Relaxed point defects in AlMo2B2 (Cmmm)

Each is one defect in a periodic cell, named by the atoms that it adds and removes. Nearby atoms may have rearranged, and its site needn't be the most stable one. Unless it was free, the lattice is the bulk crystal's, which may come from another functional.

One interstitial H atom (Al9B18HMo18), relaxed in LDA with the lattice free:
46
Lattice="0.0002 0 -9.3298 4.5589 -5.7084 -6.22 -4.5589 -5.7084 6.22" pbc="T T T"
Mo 3.04 -7.347 -10.878
Mo 3.04 -4.079 -10.878
Al 1.494 -5.713 -9.353
B 0.008 -9.054 -9.317
B 1.523 -8.084 -9.329
B 1.523 -3.343 -9.329
B 0.008 -2.372 -9.317
Mo 3.044 -7.381 -7.771
Mo 0.012 -7.349 -7.765
Mo 0.012 -4.077 -7.765
Mo 3.044 -4.045 -7.771
H 3.046 -5.713 -7.217
B 0.001 -9.055 -6.211
B -1.517 -8.08 -6.214
B 1.521 -8.08 -6.204
Al -1.52 -5.713 -6.213
B -1.517 -3.346 -6.214
B 1.521 -3.346 -6.204
B 0.001 -2.371 -6.211
Al 0.004 -0.005 -6.211
Al 1.442 -5.713 -6.148
Mo -0.002 -7.357 -4.656
Mo -3.043 -7.348 -4.661
Mo 3.045 -7.349 -4.663
Mo -3.043 -4.078 -4.661
Mo -0.002 -4.069 -4.656
Mo 3.045 -4.077 -4.663
B 0.005 -9.052 -3.11
B -1.52 -8.069 -3.115
B 1.525 -8.079 -3.106
Al -1.514 -5.713 -3.101
Al 1.521 -5.713 -3.107
B -1.52 -3.357 -3.115
B 1.525 -3.347 -3.106
B 0.005 -2.375 -3.11
Al -4.468 -5.713 -3.039
Mo 0.003 -7.353 -1.551
Mo 0.003 -4.073 -1.551
Mo -3.03 -7.358 -1.542
Mo -3.03 -4.069 -1.542
B -1.511 -8.075 0.013
Al -1.512 -5.713 0.007
B -1.511 -3.351 0.013
Mo -3.033 -7.353 1.561
Mo -3.033 -4.074 1.561
Al -4.528 -5.713 3.083
